Relaxed surfaces of Y5Ge3 (P63/mcm)

Miller indices refer to the conventional cell with roughly a = 8.5 Å, c = 6.4 Å. A slab's termination, or an adsorbate's site, needn't be the most stable one. Unless it was free, the lattice is the bulk crystal's, which may come from another functional.

A (0001) slab (12 Ge and 20 Y atoms), relaxed in RPBE:
32
Lattice="8.5878 0 0 -4.2939 7.4373 0 0 0 28.3032" pbc="T T F"
Y 0 4.958 7.806
Ge -1.583 2.968 9.252
Ge 2.515 4.582 9.252
Ge -0.932 7.324 9.252
Y 6.427 0.051 9.51
Y 1.125 1.846 9.51
Y 5.331 5.54 9.51
Y 4.294 2.479 10.73
Y 0 4.958 11.001
Ge 5.218 0.024 12.511
Ge 1.705 2.906 12.511
Ge 5.958 4.507 12.511
Y -1.048 1.833 12.576
Y 3.23 5.613 12.576
Y -2.183 7.428 12.576
Y 4.294 2.479 14.075
Y 0 4.958 14.228
Y 6.477 0.009 15.727
Y 1.064 1.824 15.727
Y 5.342 5.604 15.727
Ge -1.664 2.93 15.792
Ge 2.589 4.531 15.792
Ge -0.924 7.414 15.792
Y 4.294 2.479 17.302
Y 0 4.958 17.573
Y -1.037 1.897 18.793
Y 3.169 5.591 18.793
Y -2.133 7.387 18.793
Ge 5.226 0.113 19.051
Ge 1.779 2.855 19.051
Ge 5.877 4.469 19.051
Y 4.294 2.479 20.497

A (0001) slab with O added as an adsorbate (12 Ge, 1 O and 20 Y atoms), relaxed in RPBE with the first 17 atoms held:
33
Lattice="8.5878 0 0 -4.2939 7.4373 0 0 0 28.3032" pbc="T T F"
Y 0 4.958 6.556
Ge -1.583 2.968 8.002
Ge 2.515 4.582 8.002
Ge -0.932 7.324 8.002
Y 6.427 0.051 8.26
Y 1.125 1.846 8.26
Y 5.331 5.54 8.26
Y 4.294 2.479 9.48
Y 0 4.958 9.751
Ge 5.218 0.024 11.261
Y -1.048 1.833 11.326
Ge 1.705 2.906 11.261
Ge 5.958 4.507 11.261
Y 3.23 5.613 11.326
Y -2.183 7.428 11.326
Y 4.294 2.479 12.825
Y 0 4.958 12.978
Y 6.487 0 14.476
Y 1.05 1.82 14.475
Ge -1.669 2.932 14.524
Ge 2.59 4.526 14.522
Y -3.241 5.617 14.479
Ge -0.92 7.417 14.521
Y 4.293 2.477 16.063
Y -0.001 4.955 16.406
Y -0.979 1.729 17.699
Y 3.281 5.722 17.698
Y -2.306 7.415 17.699
Ge 5.111 0.101 17.799
Ge 1.826 2.955 17.8
Ge 5.94 4.373 17.8
O 4.292 7.434 18.524
Y 4.292 2.475 19.259

A (0001) slab with H added as an adsorbate (12 Ge, 1 H and 20 Y atoms), relaxed in RPBE with the first 23 atoms held:
33
Lattice="8.5878 0 0 -4.2939 7.4373 0 0 0 28.3032" pbc="T T F"
Y 0 4.958 6.556
Ge -1.583 2.968 8.002
Ge 2.515 4.582 8.002
Ge -0.932 7.324 8.002
Y 6.427 0.051 8.26
Y 1.125 1.846 8.26
Y 5.331 5.54 8.26
Y 4.294 2.479 9.48
Y 0 4.958 9.751
Ge 5.218 0.024 11.261
Y -1.048 1.833 11.326
Ge 1.705 2.906 11.261
Ge 5.958 4.507 11.261
Y 3.23 5.613 11.326
Y -2.183 7.428 11.326
Y 4.294 2.479 12.825
Y 0 4.958 12.978
Y 6.477 0.009 14.477
Y 1.064 1.824 14.477
Ge -1.664 2.93 14.542
Ge 2.589 4.531 14.542
Y 5.342 5.604 14.477
Ge -0.924 7.414 14.542
Y 4.293 2.48 16.051
Y -0.001 4.961 16.364
Y -1.012 1.794 17.581
Y 3.247 5.668 17.584
Y -2.238 7.419 17.586
Ge 5.172 0.105 17.803
Ge 1.796 2.909 17.804
Ge 5.913 4.431 17.804
H -0.002 0.003 18.467
Y 4.294 2.481 19.245

A (0001) slab with OH added as an adsorbate (12 Ge, 1 H, 1 O and 20 Y atoms), relaxed in RPBE with the first 23 atoms held:
34
Lattice="8.5878 0 0 -4.2939 7.4373 0 0 0 28.3032" pbc="T T F"
Y 0 4.958 6.556
Ge -1.583 2.968 8.002
Ge 2.515 4.582 8.002
Ge -0.932 7.324 8.002
Y 6.427 0.051 8.26
Y 1.125 1.846 8.26
Y 5.331 5.54 8.26
Y 4.294 2.479 9.48
Y 0 4.958 9.751
Ge 5.218 0.024 11.261
Y -1.048 1.833 11.326
Ge 1.705 2.906 11.261
Ge 5.958 4.507 11.261
Y 3.23 5.613 11.326
Y -2.183 7.428 11.326
Y 4.294 2.479 12.825
Y 0 4.958 12.978
Y 6.477 0.009 14.477
Y 1.064 1.824 14.477
Ge -1.664 2.93 14.542
Ge 2.589 4.531 14.542
Y 5.342 5.604 14.477
Ge -0.924 7.414 14.542
Y 4.293 2.479 16.041
Y 0 4.957 16.365
Y -1.032 1.798 17.604
Y 3.252 5.644 17.605
Y -2.221 7.431 17.604
Ge 5.134 0.098 17.798
Ge 1.812 2.941 17.799
Ge 5.935 4.396 17.798
O 0 -0.001 18.727
Y 4.294 2.478 19.245
H 0.001 0.003 19.699

A (0001) slab with OH added as an adsorbate (12 Ge, 1 H, 1 O and 20 Y atoms), relaxed in RPBE with the first 23 atoms held:
34
Lattice="8.5878 0 0 -4.2939 7.4373 0 0 0 28.3032" pbc="T T F"
Y 0 4.958 6.556
Ge -1.583 2.968 8.002
Ge 2.515 4.582 8.002
Ge -0.932 7.324 8.002
Y 6.427 0.051 8.26
Y 1.125 1.846 8.26
Y 5.331 5.54 8.26
Y 4.294 2.479 9.48
Y 0 4.958 9.751
Ge 5.218 0.024 11.261
Y -1.048 1.833 11.326
Ge 1.705 2.906 11.261
Ge 5.958 4.507 11.261
Y 3.23 5.613 11.326
Y -2.183 7.428 11.326
Y 4.294 2.479 12.825
Y 0 4.958 12.978
Y 6.477 0.009 14.477
Y 1.064 1.824 14.477
Ge -1.664 2.93 14.542
Ge 2.589 4.531 14.542
Y 5.342 5.604 14.477
Ge -0.924 7.414 14.542
Y 4.31 2.483 16.067
Y 0.02 4.908 16.313
Y 3.173 5.554 17.542
Y -2.085 7.399 17.521
Ge 5.881 4.534 17.621
Ge 5.242 0.062 17.699
Y -1.024 1.916 17.872
Ge 1.836 2.843 17.855
Y 4.556 2.413 19.339
O 6.682 2.311 19.998
H -1.499 3.127 20.339

A (0001) slab with OH added as an adsorbate (12 Ge, 1 H, 1 O and 20 Y atoms), relaxed in RPBE with the first 23 atoms held:
34
Lattice="8.5878 0 0 -4.2939 7.4373 0 0 0 28.3032" pbc="T T F"
Y 0 4.958 6.556
Ge -1.583 2.968 8.002
Ge 2.515 4.582 8.002
Ge -0.932 7.324 8.002
Y 6.427 0.051 8.26
Y 1.125 1.846 8.26
Y 5.331 5.54 8.26
Y 4.294 2.479 9.48
Y 0 4.958 9.751
Ge 5.218 0.024 11.261
Y -1.048 1.833 11.326
Ge 1.705 2.906 11.261
Ge 5.958 4.507 11.261
Y 3.23 5.613 11.326
Y -2.183 7.428 11.326
Y 4.294 2.479 12.825
Y 0 4.958 12.978
Y 6.477 0.009 14.477
Y 1.064 1.824 14.477
Ge -1.664 2.93 14.542
Ge 2.589 4.531 14.542
Y 5.342 5.604 14.477
Ge -0.924 7.414 14.542
Y 4.294 2.48 16.099
Y 0.001 4.958 16.328
Y -1.049 1.912 17.537
Y 3.166 5.573 17.537
Y -2.113 7.393 17.536
Ge 5.255 0.1 17.757
Ge 1.755 2.839 17.76
Ge 5.876 4.501 17.757
Y 4.296 2.479 19.477
O 4.302 2.475 21.492
H 4.299 2.474 22.455
